Relaxed structures from a DFT study of tricarbonyl(1,3-cyclohexadiene)ruthenium adsorbed on Co(0001), with a full layer of H in fcc hollows

They can include metastable forms and reference structures, such as a clean host or a free molecule. Learned potentials proposed many of the starting structures, and made any amorphous part.

A slab (C9Co64H24O3Ru, net moment 115.7 μB), relaxed in r2SCAN+rVV10 with the first 32 atoms held:
101
Lattice="9.8533 0 0 -4.9267 8.5332 0 0 0 28" pbc="T T F"
Co 0 1.422 5
Co 2.463 1.422 5
Co 4.927 1.422 5
Co 7.39 1.422 5
Co -1.232 3.555 5
Co 1.232 3.555 5
Co 3.695 3.555 5
Co 6.158 3.555 5
Co -2.463 5.689 5
Co 0 5.689 5
Co 2.463 5.689 5
Co 4.927 5.689 5
Co -3.695 7.822 5
Co -1.232 7.822 5
Co 1.232 7.822 5
Co 3.695 7.822 5
Co 1.232 0.711 7.001
Co 3.695 0.711 7.001
Co 6.158 0.711 7.001
Co 8.622 0.711 7.001
Co 0 2.844 7.001
Co 2.463 2.844 7.001
Co 4.927 2.844 7.001
Co 7.39 2.844 7.001
Co -1.232 4.978 7.001
Co 1.232 4.978 7.001
Co 3.695 4.978 7.001
Co 6.158 4.978 7.001
Co -2.463 7.111 7.001
Co 0 7.111 7.001
Co 2.463 7.111 7.001
Co 4.927 7.111 7.001
Co -0.025 1.436 9.053
Co 2.439 1.437 9.053
Co 4.902 1.435 9.054
Co 7.365 1.437 9.054
Co -1.257 3.569 9.053
Co 1.207 3.57 9.053
Co 3.671 3.57 9.054
Co 6.133 3.569 9.053
Co -2.488 5.704 9.053
Co -0.024 5.702 9.053
Co 2.438 5.704 9.055
Co 4.902 5.703 9.053
Co -3.72 7.836 9.053
Co -1.257 7.837 9.053
Co 1.207 7.837 9.054
Co 3.67 7.836 9.054
Co 1.209 0.724 11.027
Co 3.668 0.729 11.039
Co 6.137 0.727 11.034
Co 8.595 0.727 11.036
Co -0.027 2.857 11.033
Co 2.443 2.86 11.039
Co 4.901 2.851 11.034
Co 7.367 2.858 11.042
Co -1.257 4.987 11.029
Co 1.21 4.992 11.039
Co 3.666 4.994 11.031
Co 6.138 4.994 11.03
Co -2.494 7.126 11.036
Co -0.02 7.124 11.029
Co 2.439 7.124 11.042
Co 4.901 7.122 11.037
H 9.828 0.008 11.95
H 1.21 2.152 11.947
H 4.908 4.275 11.935
H -1.255 6.41 11.939
H 2.449 0.011 11.961
H 4.905 0.016 11.951
H 7.369 0.011 11.965
H 3.671 2.144 11.975
H 6.139 2.147 11.966
H 8.603 2.144 11.969
H -0.019 4.278 11.955
H 2.442 4.277 11.968
H 7.367 4.277 11.964
H 1.21 6.411 11.968
H 3.677 6.415 11.965
H 6.131 6.413 11.965
H -1.28 5.018 13.976
H -0.613 7.473 13.968
O 0.991 0.876 14.534
O 4.722 5.033 14.564
C -1.176 5.578 14.898
C 5.576 5.703 14.935
C -0.805 6.943 14.894
C -3.541 8.402 14.919
Ru -2.861 6.772 15.655
H 4.193 0.135 16.168
H -1.982 4.061 16.183
C -1.541 5.053 16.18
C -0.853 7.589 16.172
H 0.196 4.755 17.387
C -0.696 5.393 17.389
C -0.296 6.876 17.386
C -3.552 6.968 17.417
H 0.796 6.98 17.387
H -1.249 5.144 18.297
H -0.651 7.374 18.29
O -3.893 7.067 18.507

A slab (C9Co64H24O3Ru, net moment 115.7 μB), relaxed in r2SCAN+rVV10 with the first 32 atoms held:
101
Lattice="9.8533 0 0 -4.9267 8.5332 0 0 0 28" pbc="T T F"
Co 0 1.422 5
Co 2.463 1.422 5
Co 4.927 1.422 5
Co 7.39 1.422 5
Co -1.232 3.555 5
Co 1.232 3.555 5
Co 3.695 3.555 5
Co 6.158 3.555 5
Co -2.463 5.689 5
Co 0 5.689 5
Co 2.463 5.689 5
Co 4.927 5.689 5
Co -3.695 7.822 5
Co -1.232 7.822 5
Co 1.232 7.822 5
Co 3.695 7.822 5
Co 1.232 0.711 7.001
Co 3.695 0.711 7.001
Co 6.158 0.711 7.001
Co 8.622 0.711 7.001
Co 0 2.844 7.001
Co 2.463 2.844 7.001
Co 4.927 2.844 7.001
Co 7.39 2.844 7.001
Co -1.232 4.978 7.001
Co 1.232 4.978 7.001
Co 3.695 4.978 7.001
Co 6.158 4.978 7.001
Co -2.463 7.111 7.001
Co 0 7.111 7.001
Co 2.463 7.111 7.001
Co 4.927 7.111 7.001
Co -0.025 1.437 9.053
Co 2.439 1.435 9.054
Co 4.901 1.436 9.053
Co 7.366 1.436 9.053
Co -1.256 3.568 9.054
Co 1.206 3.569 9.054
Co 3.67 3.569 9.055
Co 6.133 3.568 9.054
Co -2.489 5.702 9.052
Co -0.025 5.702 9.053
Co 2.438 5.701 9.054
Co 4.902 5.702 9.055
Co -3.721 7.836 9.053
Co -1.256 7.836 9.052
Co 1.208 7.835 9.053
Co 3.67 7.835 9.054
Co 1.206 0.72 11.037
Co 3.672 0.721 11.041
Co 6.131 0.724 11.029
Co 8.602 0.725 11.035
Co -0.028 2.859 11.037
Co 2.44 2.858 11.028
Co 4.903 2.859 11.037
Co 7.367 2.859 11.036
Co -1.255 4.984 11.033
Co 1.205 4.99 11.04
Co 3.672 4.991 11.04
Co 6.133 4.985 11.037
Co -2.491 7.129 11.026
Co -0.019 7.127 11.03
Co 2.44 7.121 11.036
Co 4.898 7.127 11.037
H 7.371 0.009 11.946
H 1.205 2.14 11.948
H -1.256 6.413 11.932
H 6.133 6.408 11.948
H 2.441 0.015 11.965
H 4.906 0.006 11.965
H 9.834 0.011 11.971
H 3.682 2.142 11.953
H 6.136 2.147 11.954
H 8.598 2.142 11.964
H -0.019 4.278 11.971
H 2.44 4.281 11.96
H 4.904 4.274 11.971
H 7.369 4.28 11.967
H 1.213 6.411 11.963
H 3.675 6.413 11.968
H -0.184 6.267 13.988
H -2.626 6.982 13.959
O 6.726 1.008 14.559
O 2.371 2.302 14.56
C 5.708 0.641 14.941
C 3.022 1.435 14.936
C -0.724 6.471 14.906
C -2.082 6.868 14.89
Ru -0.87 8.531 15.664
H 0.98 6.366 16.203
C -0.097 6.507 16.192
C -2.618 7.243 16.164
H -3.601 7.704 16.153
C 4.246 0.682 17.43
H -0.753 4.87 17.395
H -2.967 5.512 17.367
C -0.837 5.963 17.395
C -2.312 6.391 17.377
H -0.345 6.307 18.307
H -2.563 6.948 18.282
O 4.337 1.017 18.522

A slab (C9Co64H24O3Ru, net moment 115.7 μB), relaxed in r2SCAN+rVV10 with the first 32 atoms held:
101
Lattice="9.8533 0 0 -4.9267 8.5332 0 0 0 28" pbc="T T F"
Co 0 1.422 5
Co 2.463 1.422 5
Co 4.927 1.422 5
Co 7.39 1.422 5
Co -1.232 3.555 5
Co 1.232 3.555 5
Co 3.695 3.555 5
Co 6.158 3.555 5
Co -2.463 5.689 5
Co 0 5.689 5
Co 2.463 5.689 5
Co 4.927 5.689 5
Co -3.695 7.822 5
Co -1.232 7.822 5
Co 1.232 7.822 5
Co 3.695 7.822 5
Co 1.232 0.711 7.001
Co 3.695 0.711 7.001
Co 6.158 0.711 7.001
Co 8.622 0.711 7.001
Co 0 2.844 7.001
Co 2.463 2.844 7.001
Co 4.927 2.844 7.001
Co 7.39 2.844 7.001
Co -1.232 4.978 7.001
Co 1.232 4.978 7.001
Co 3.695 4.978 7.001
Co 6.158 4.978 7.001
Co -2.463 7.111 7.001
Co 0 7.111 7.001
Co 2.463 7.111 7.001
Co 4.927 7.111 7.001
Co -0.024 1.436 9.052
Co 2.439 1.437 9.055
Co 4.902 1.436 9.052
Co 7.365 1.437 9.053
Co -1.256 3.569 9.053
Co 1.207 3.57 9.053
Co 3.67 3.57 9.054
Co 6.134 3.57 9.053
Co -2.488 5.704 9.053
Co -0.024 5.702 9.053
Co 2.439 5.704 9.054
Co 4.902 5.702 9.054
Co -3.72 7.836 9.054
Co -1.256 7.836 9.053
Co 1.208 7.836 9.053
Co 3.67 7.836 9.053
Co 1.214 0.728 11.031
Co 3.667 0.726 11.036
Co 6.138 0.722 11.03
Co 8.591 0.729 11.03
Co -0.022 2.854 11.038
Co 2.438 2.859 11.041
Co 4.9 2.858 11.03
Co 7.371 2.858 11.036
Co -1.257 4.992 11.026
Co 1.211 4.994 11.037
Co 3.667 4.994 11.034
Co 6.136 4.997 11.038
Co -2.491 7.127 11.043
Co -0.021 7.121 11.032
Co 2.437 7.127 11.044
Co 4.906 7.117 11.031
H 4.903 0.01 11.947
H 9.832 0.01 11.929
H 6.138 2.143 11.944
H -0.016 4.274 11.947
H 4.906 4.284 11.949
H 2.443 0.01 11.97
H 7.371 0.012 11.97
H 1.207 2.147 11.969
H 3.675 2.146 11.964
H 8.608 2.149 11.967
H 2.443 4.278 11.967
H 7.361 4.277 11.955
H -1.252 6.419 11.952
H 1.208 6.411 11.971
H 3.672 6.415 11.964
H 6.142 6.411 11.976
H 5.35 3.209 13.945
H 5.858 0.717 13.997
O -1.068 4.944 14.52
O -0.169 0.495 14.585
C 5.783 1.298 14.91
C 5.501 2.684 14.881
C -1.529 3.968 14.91
C 8.879 1.226 14.952
Ru 7.537 2.393 15.659
C 5.582 3.345 16.148
H 5.532 4.43 16.127
C 6.105 0.771 16.202
H 1.556 8.287 16.225
H 4.349 0.603 17.405
C 5.278 1.185 17.4
C 8.232 2.564 17.423
C 4.97 2.69 17.368
H 3.887 2.86 17.356
H 5.81 0.919 18.315
H 5.346 3.18 18.268
O -1.277 2.651 18.512

A slab (C9Co64H24O3Ru, net moment 115.7 μB), relaxed in r2SCAN+rVV10 with the first 32 atoms held:
101
Lattice="9.8533 0 0 -4.9267 8.5332 0 0 0 28" pbc="T T F"
Co 0 1.422 5
Co 2.463 1.422 5
Co 4.927 1.422 5
Co 7.39 1.422 5
Co -1.232 3.555 5
Co 1.232 3.555 5
Co 3.695 3.555 5
Co 6.158 3.555 5
Co -2.463 5.689 5
Co 0 5.689 5
Co 2.463 5.689 5
Co 4.927 5.689 5
Co -3.695 7.822 5
Co -1.232 7.822 5
Co 1.232 7.822 5
Co 3.695 7.822 5
Co 1.232 0.711 7.001
Co 3.695 0.711 7.001
Co 6.158 0.711 7.001
Co 8.622 0.711 7.001
Co 0 2.844 7.001
Co 2.463 2.844 7.001
Co 4.927 2.844 7.001
Co 7.39 2.844 7.001
Co -1.232 4.978 7.001
Co 1.232 4.978 7.001
Co 3.695 4.978 7.001
Co 6.158 4.978 7.001
Co -2.463 7.111 7.001
Co 0 7.111 7.001
Co 2.463 7.111 7.001
Co 4.927 7.111 7.001
Co -0.025 1.436 9.055
Co 2.439 1.436 9.054
Co 4.903 1.437 9.054
Co 7.365 1.435 9.054
Co -1.255 3.569 9.052
Co 1.207 3.57 9.053
Co 3.67 3.569 9.053
Co 6.133 3.57 9.053
Co -2.488 5.702 9.053
Co -0.024 5.704 9.053
Co 2.439 5.703 9.054
Co 4.902 5.703 9.053
Co -3.72 7.836 9.053
Co -1.255 7.836 9.053
Co 1.206 7.836 9.055
Co 3.67 7.836 9.054
Co 1.203 0.727 11.032
Co 3.677 0.73 11.034
Co 6.134 0.72 11.034
Co 8.599 0.724 11.041
Co -0.022 2.854 11.037
Co 2.44 2.853 11.04
Co 4.897 2.858 11.038
Co 7.369 2.856 11.029
Co -1.254 4.995 11.031
Co 1.209 4.995 11.032
Co 3.673 4.991 11.028
Co 6.132 4.995 11.036
Co -2.486 7.119 11.029
Co -0.024 7.123 11.044
Co 2.438 7.125 11.037
Co 4.904 7.127 11.037
H 2.445 0.013 11.934
H 6.133 2.143 11.948
H -0.018 4.277 11.95
H 2.436 4.276 11.949
H 7.37 4.28 11.943
H 4.905 0.009 11.967
H 7.37 0.013 11.965
H 9.833 0.007 11.968
H 1.212 2.146 11.969
H 3.674 2.149 11.974
H 8.601 2.146 11.965
H 4.911 4.272 11.958
H -1.252 6.412 11.968
H 1.213 6.41 11.969
H 3.676 6.417 11.953
H 6.132 6.416 11.962
H 6.839 3.052 13.959
H -1.181 4.817 13.981
O 3.543 5.037 14.54
O -3.035 8.175 14.578
C 7.212 3.468 14.889
C -1.623 4.449 14.901
C 4.616 5.168 14.926
C -3.219 7.105 14.948
Ru 6.373 5.348 15.662
H 5.733 2.567 16.156
C 6.622 3.191 16.164
C -1.339 5.013 16.186
H -0.681 5.877 16.195
H 7.951 2.029 17.369
C 7.515 3.035 17.377
H -0.242 3.627 17.385
C -1.231 4.1 17.389
C 5.872 5.851 17.427
H 6.908 3.099 18.282
H -1.28 4.699 18.3
O 5.623 6.098 18.518

A slab (C9Co64H24O3Ru, net moment 98.7 μB), relaxed in rev-vdW-DF2 with the first 32 atoms held:
101
Lattice="9.8918 0 0 -4.9459 8.5665 0 0 0 28.1092" pbc="T T F"
Co 0 1.428 5.019
Co 2.473 1.428 5.019
Co 4.946 1.428 5.019
Co 7.419 1.428 5.019
Co -1.237 3.569 5.019
Co 1.237 3.569 5.019
Co 3.709 3.569 5.019
Co 6.182 3.569 5.019
Co -2.473 5.711 5.019
Co 0 5.711 5.019
Co 2.473 5.711 5.019
Co 4.946 5.711 5.019
Co -3.709 7.853 5.019
Co -1.237 7.853 5.019
Co 1.237 7.853 5.019
Co 3.709 7.853 5.019
Co 1.237 0.714 7.028
Co 3.709 0.714 7.028
Co 6.182 0.714 7.028
Co 8.656 0.714 7.028
Co 0 2.855 7.028
Co 2.473 2.855 7.028
Co 4.946 2.855 7.028
Co 7.419 2.855 7.028
Co -1.237 4.997 7.028
Co 1.237 4.997 7.028
Co 3.709 4.997 7.028
Co 6.182 4.997 7.028
Co -2.473 7.139 7.028
Co 0 7.139 7.028
Co 2.473 7.139 7.028
Co 4.946 7.139 7.028
Co -0.001 1.428 9.047
Co 2.472 1.429 9.048
Co 4.945 1.428 9.047
Co 7.418 1.428 9.048
Co -1.238 3.569 9.046
Co 1.236 3.57 9.048
Co 3.709 3.57 9.048
Co 6.182 3.569 9.048
Co -2.474 5.712 9.046
Co 0 5.711 9.047
Co 2.472 5.712 9.048
Co 4.945 5.712 9.047
Co -3.711 7.853 9.047
Co -1.238 7.854 9.048
Co 1.236 7.854 9.048
Co 3.708 7.853 9.048
Co 1.235 0.715 11.025
Co 3.707 0.716 11.03
Co 6.182 0.716 11.03
Co 8.653 0.714 11.03
Co -0.002 2.855 11.028
Co 2.471 2.857 11.031
Co 4.944 2.855 11.029
Co 7.418 2.855 11.032
Co -1.239 4.996 11.025
Co 1.237 4.998 11.03
Co 3.707 4.998 11.027
Co 6.18 4.999 11.026
Co -2.478 7.14 11.029
Co 0 7.14 11.026
Co 2.472 7.139 11.032
Co 4.944 7.139 11.029
H 4.941 0.004 11.948
H 9.885 0 11.948
H 1.231 2.147 11.949
H -0.004 4.285 11.947
H 4.943 4.285 11.944
H 7.413 4.286 11.95
H -1.243 6.426 11.937
H 2.471 0.002 11.95
H 7.414 0.003 11.955
H 3.703 2.143 11.956
H 6.178 2.145 11.955
H 8.652 2.144 11.955
H 2.467 4.285 11.955
H 1.23 6.427 11.954
H 3.707 6.429 11.954
H 6.175 6.429 11.954
H -1.27 5.001 14.014
H -0.59 7.468 14.024
O 1.036 0.845 14.633
O 4.769 5.024 14.647
C -1.152 5.556 14.947
C 5.632 5.694 15.024
C -0.774 6.925 14.952
C -3.512 8.397 15.02
Ru -2.827 6.754 15.742
H -1.955 4.023 16.234
C -1.501 5.018 16.233
C -0.799 7.557 16.243
H 4.267 0.077 16.253
H 0.26 4.691 17.412
C -0.634 5.34 17.435
C -0.224 6.825 17.442
H 0.877 6.923 17.423
C -3.505 6.939 17.52
H -1.177 5.082 18.356
H -0.56 7.318 18.366
O -3.844 7.032 18.619

A slab (C9Co64H24O3Ru, net moment 100.5 μB), relaxed in vdW-DF2 with the first 32 atoms held:
101
Lattice="10.2031 0 0 -5.1016 8.8362 0 0 0 28.994" pbc="T T F"
Co 0 1.472 5.178
Co 2.55 1.472 5.178
Co 5.102 1.472 5.178
Co 7.652 1.472 5.178
Co -1.276 3.681 5.178
Co 1.276 3.681 5.178
Co 3.826 3.681 5.178
Co 6.377 3.681 5.178
Co -2.55 5.891 5.178
Co 0 5.891 5.178
Co 2.55 5.891 5.178
Co 5.102 5.891 5.178
Co -3.826 8.1 5.178
Co -1.276 8.1 5.178
Co 1.276 8.1 5.178
Co 3.826 8.1 5.178
Co 1.276 0.736 7.25
Co 3.826 0.736 7.25
Co 6.377 0.736 7.25
Co 8.928 0.736 7.25
Co 0 2.945 7.25
Co 2.55 2.945 7.25
Co 5.102 2.945 7.25
Co 7.652 2.945 7.25
Co -1.276 5.155 7.25
Co 1.276 5.155 7.25
Co 3.826 5.155 7.25
Co 6.377 5.155 7.25
Co -2.55 7.363 7.25
Co 0 7.363 7.25
Co 2.55 7.363 7.25
Co 5.102 7.363 7.25
Co -0.004 1.475 9.333
Co 2.549 1.475 9.333
Co 5.099 1.474 9.333
Co 7.649 1.474 9.334
Co -1.279 3.682 9.332
Co 1.273 3.683 9.334
Co 3.823 3.683 9.334
Co 6.374 3.682 9.333
Co -2.554 5.892 9.33
Co -0.002 5.892 9.332
Co 2.547 5.893 9.334
Co 5.098 5.892 9.331
Co -3.83 8.102 9.33
Co -1.278 8.102 9.332
Co 1.273 8.102 9.333
Co 3.822 8.101 9.333
Co 1.272 0.74 11.373
Co 3.821 0.741 11.381
Co 6.373 0.739 11.382
Co 8.921 0.739 11.378
Co -0.005 2.949 11.38
Co 2.546 2.948 11.383
Co 5.097 2.946 11.38
Co 7.648 2.947 11.382
Co -1.28 5.154 11.374
Co 1.271 5.157 11.383
Co 3.82 5.157 11.376
Co 6.373 5.158 11.374
Co -2.56 7.367 11.372
Co -0.002 7.367 11.375
Co 2.546 7.366 11.383
Co 5.097 7.365 11.376
H 2.543 0.004 12.269
H 5.091 0.005 12.272
H 7.644 0.004 12.275
H 10.194 0.002 12.26
H 1.266 2.214 12.27
H 3.817 2.213 12.278
H 6.37 2.215 12.275
H 8.92 2.213 12.274
H -0.01 4.425 12.273
H 2.541 4.421 12.273
H 5.098 4.422 12.261
H 7.643 4.424 12.27
H -1.286 6.632 12.253
H 1.266 6.632 12.276
H 3.82 6.636 12.27
H 6.367 6.632 12.271
H -1.743 5.407 14.463
H -1.19 7.89 14.491
O 0.465 0.896 15.034
O 4.541 5.198 15.005
C 5.345 5.92 15.416
C -1.663 5.953 15.394
C -1.353 7.341 15.41
C -4.224 8.73 15.438
Ru -3.468 7.077 16.188
H 3.772 0.225 16.708
H -2.378 4.358 16.653
C -1.992 5.372 16.667
C -1.41 7.979 16.697
H -0.24 5.151 17.892
C -1.163 5.743 17.898
C -0.824 7.263 17.915
H 0.263 7.406 17.92
C 6.005 7.224 18.005
H -1.706 5.46 18.801
H -1.2 7.73 18.828
O 5.639 7.298 19.098
